Relaxed structures: Fm-3m NaCl(110) on Pmc21 ScAlN2(010) [wurtzite (10-10)]

3 cells of NaCl(110) on 4 of ScAlN2(010), with [1-1-2] along [100]; the film is strained by +2.6% and −2.3% in the plane and −0.1% along its normal. The learned potential PET-MAD placed the film on the substrate, for up to three pairs of terminations. DFT then relaxed up to 6 Å on each side of the interface, with the rest of the substrate held and the rest of the film rigid, and the same atoms of each slab alone.

The interface (32 Al, 30 Cl, 64 N, 30 Na and 32 Sc atoms), relaxed in r2SCAN+rVV10:
188
Lattice="6.6435 0 0 0 9.8678 0 0 0 56" pbc="T T F"
N 3.315 2.862 7.226
N 6.637 2.862 7.226
Sc 3.316 4.903 7.201
Sc 6.638 4.903 7.201
N 3.315 7.796 7.226
N 6.637 7.796 7.226
Sc 3.316 9.837 7.201
Sc 6.638 9.837 7.201
Al 1.654 2.433 8.063
Al 4.976 2.433 8.063
Al 1.654 7.367 8.063
Al 4.976 7.367 8.063
N 1.654 0.511 8.207
N 4.976 0.511 8.207
N 1.654 5.445 8.207
N 4.976 5.445 8.207
N 1.655 2.97 9.877
N 4.977 2.97 9.877
N 1.655 7.904 9.877
N 4.977 7.904 9.877
Al 1.656 4.844 9.997
Al 4.978 4.844 9.997
Al 1.656 9.778 9.997
Al 4.978 9.778 9.997
N 3.317 0.309 10.902
N 6.639 0.309 10.902
Sc 3.318 2.473 10.949
Sc 6.64 2.473 10.949
N 3.317 5.243 10.902
N 6.639 5.243 10.902
Sc 3.318 7.407 10.949
Sc 6.64 7.407 10.949
Sc 0 0.003 13.018
Sc 3.322 0.003 13.018
Sc 0 4.937 13.018
Sc 3.322 4.937 13.018
N 0 2.775 13.066
N 3.322 2.775 13.066
N 0 7.709 13.066
N 3.322 7.709 13.066
Al 1.661 2.375 13.993
Al 4.983 2.375 13.993
Al 1.661 7.309 13.993
Al 4.983 7.309 13.993
N 1.661 0.497 14.112
N 4.983 0.497 14.112
N 1.661 5.431 14.112
N 4.983 5.431 14.112
N 1.661 2.964 15.765
N 4.983 2.964 15.765
N 1.661 7.898 15.765
N 4.983 7.898 15.765
Al 1.661 4.842 15.883
Al 4.983 4.842 15.883
Al 1.661 9.776 15.883
Al 4.983 9.776 15.883
N 0 0.308 16.811
N 3.322 0.308 16.811
N 0 5.242 16.811
N 3.322 5.242 16.811
Sc 0 2.47 16.858
Sc 3.322 2.47 16.858
Sc 0 7.404 16.858
Sc 3.322 7.404 16.858
Sc 0 0.003 18.934
Sc 3.322 0.003 18.934
Sc 0 4.937 18.934
Sc 3.322 4.937 18.934
N 0 2.775 18.982
N 3.322 2.775 18.982
N 0 7.709 18.982
N 3.322 7.709 18.982
Al 1.661 2.375 19.909
Al 4.983 2.375 19.909
Al 1.661 7.309 19.909
Al 4.983 7.309 19.909
N 1.661 0.497 20.028
N 4.983 0.497 20.028
N 1.661 5.431 20.028
N 4.983 5.431 20.028
N 1.661 2.964 21.68
N 4.983 2.964 21.68
N 1.661 7.898 21.68
N 4.983 7.898 21.68
Al 1.661 4.842 21.799
Al 4.983 4.842 21.799
Al 1.661 9.776 21.799
Al 4.983 9.776 21.799
N 0 0.308 22.726
N 3.322 0.308 22.726
N 0 5.242 22.726
N 3.322 5.242 22.726
Sc 0 2.47 22.774
Sc 3.322 2.47 22.774
Sc 0 7.404 22.774
Sc 3.322 7.404 22.774
Sc 0.002 4.926 24.825
Sc 3.327 9.853 24.825
Sc 0.002 0.011 24.858
N 3.326 2.796 24.902
N 6.641 2.76 24.878
Sc 3.315 4.951 24.859
N 0.001 7.732 24.913
N 3.32 7.695 24.89
Al 1.657 2.357 25.781
Al 4.99 2.369 25.816
Al 1.665 7.317 25.829
Al 4.978 7.307 25.809
N 1.692 0.478 25.917
N 4.962 0.496 25.912
N 1.632 5.445 25.918
N 5.005 5.429 25.908
N 1.571 2.972 27.542
N 5.067 2.947 27.62
N 4.893 7.899 27.601
Al 5.064 4.849 27.689
Al 1.556 4.886 27.708
N 1.749 7.875 27.652
Al 1.757 9.797 27.727
Al 4.903 9.827 27.711
N 0.011 0.224 28.459
N 3.32 5.087 28.455
N 3.33 0.538 28.639
Sc 0.049 2.23 28.639
Sc 3.268 2.693 28.576
N 6.618 5.479 28.644
Sc 6.607 7.634 28.623
Sc 3.349 7.105 28.667
Na 5.933 4.842 30.821
Na 3.702 0.468 30.94
Cl 1.423 2.678 30.922
Cl 5.945 8.736 31.207
Cl 3.586 6.28 31.311
Na 1.449 7.533 31.732
Cl 4.758 2.585 32.781
Na 0.331 0.985 32.897
Na 2.566 4.226 32.952
Cl 2.583 9.289 33.245
Cl 0.304 5.788 33.259
Na 4.783 7.544 33.312
Na 3.702 1.051 35.047
Cl 1.444 2.599 35.02
Na 5.832 4.148 35.042
Cl 3.643 5.846 35.108
Cl 5.901 9.236 35.094
Na 1.446 7.534 35.168
Na 0.339 0.958 37.056
Cl 4.768 2.602 37.056
Na 2.554 4.247 37.056
Cl 0.339 5.891 37.056
Na 4.768 7.536 37.056
Cl 2.554 9.181 37.056
Na 3.661 0.958 39.016
Cl 1.447 2.602 39.016
Na 5.876 4.247 39.016
Cl 3.661 5.891 39.016
Na 1.447 7.536 39.016
Cl 5.876 9.181 39.016
Na 0.339 0.958 40.976
Cl 4.768 2.602 40.976
Na 2.554 4.247 40.976
Cl 0.339 5.891 40.976
Na 4.768 7.536 40.976
Cl 2.554 9.181 40.976
Na 3.661 0.958 42.937
Cl 1.447 2.602 42.937
Na 5.876 4.247 42.937
Cl 3.661 5.891 42.937
Na 1.447 7.536 42.937
Cl 5.876 9.181 42.937
Na 0.339 0.957 44.866
Cl 4.771 2.602 44.913
Na 2.553 4.246 44.866
Cl 0.342 5.891 44.913
Na 4.768 7.535 44.866
Cl 2.556 9.181 44.913
Cl 1.452 2.601 46.834
Cl 3.666 5.891 46.834
Cl 5.88 9.18 46.834
Na 3.669 0.96 46.931
Na 5.884 4.25 46.931
Na 1.455 7.539 46.931
Na 0.342 0.954 48.637
Na 2.557 4.244 48.637
Na 4.771 7.533 48.637
Cl 4.777 2.602 48.842
Cl 0.348 5.891 48.842
Cl 2.563 9.18 48.842

The strained slab of Fm-3m NaCl(110) alone (30 Cl and 30 Na atoms), relaxed in r2SCAN+rVV10:
60
Lattice="6.6435 0 0 0 9.8678 0 0 0 30.72" pbc="T T F"
Cl 1.451 2.595 6.516
Cl 3.665 5.887 6.513
Cl 5.881 9.177 6.517
Na 3.662 0.954 6.717
Na 5.878 4.242 6.716
Na 1.445 7.533 6.717
Na 0.342 0.954 8.424
Na 2.555 4.242 8.416
Na 4.771 7.534 8.419
Cl 4.772 2.599 8.525
Cl 0.341 5.889 8.525
Cl 2.556 9.179 8.525
Cl 1.447 2.599 10.449
Cl 3.66 5.888 10.444
Cl 5.875 9.179 10.448
Na 3.661 0.955 10.493
Na 5.875 4.246 10.494
Na 1.446 7.534 10.492
Na 0.337 0.955 12.42
Cl 4.766 2.6 12.42
Na 2.552 4.245 12.42
Cl 0.337 5.889 12.42
Na 4.766 7.534 12.42
Cl 2.552 9.178 12.42
Na 3.659 0.955 14.381
Cl 1.445 2.6 14.381
Na 5.874 4.245 14.381
Cl 3.659 5.889 14.381
Na 1.445 7.534 14.381
Cl 5.874 9.178 14.381
Na 0.337 0.955 16.341
Cl 4.766 2.6 16.341
Na 2.552 4.245 16.341
Cl 0.337 5.889 16.341
Na 4.766 7.534 16.341
Cl 2.552 9.178 16.341
Na 3.659 0.955 18.302
Cl 1.445 2.6 18.302
Na 5.874 4.245 18.302
Cl 3.659 5.889 18.302
Na 1.445 7.534 18.302
Cl 5.874 9.178 18.302
Na 0.337 0.955 20.231
Na 2.551 4.244 20.231
Na 4.766 7.533 20.231
Cl 4.769 2.6 20.278
Cl 0.34 5.889 20.278
Cl 2.554 9.179 20.278
Cl 1.45 2.599 22.198
Cl 3.664 5.888 22.198
Cl 5.878 9.178 22.198
Na 3.667 0.958 22.295
Na 5.882 4.247 22.295
Na 1.453 7.537 22.295
Na 0.34 0.952 24.002
Na 2.555 4.242 24.002
Na 4.769 7.531 24.002
Cl 4.775 2.6 24.207
Cl 0.346 5.889 24.207
Cl 2.561 9.178 24.207
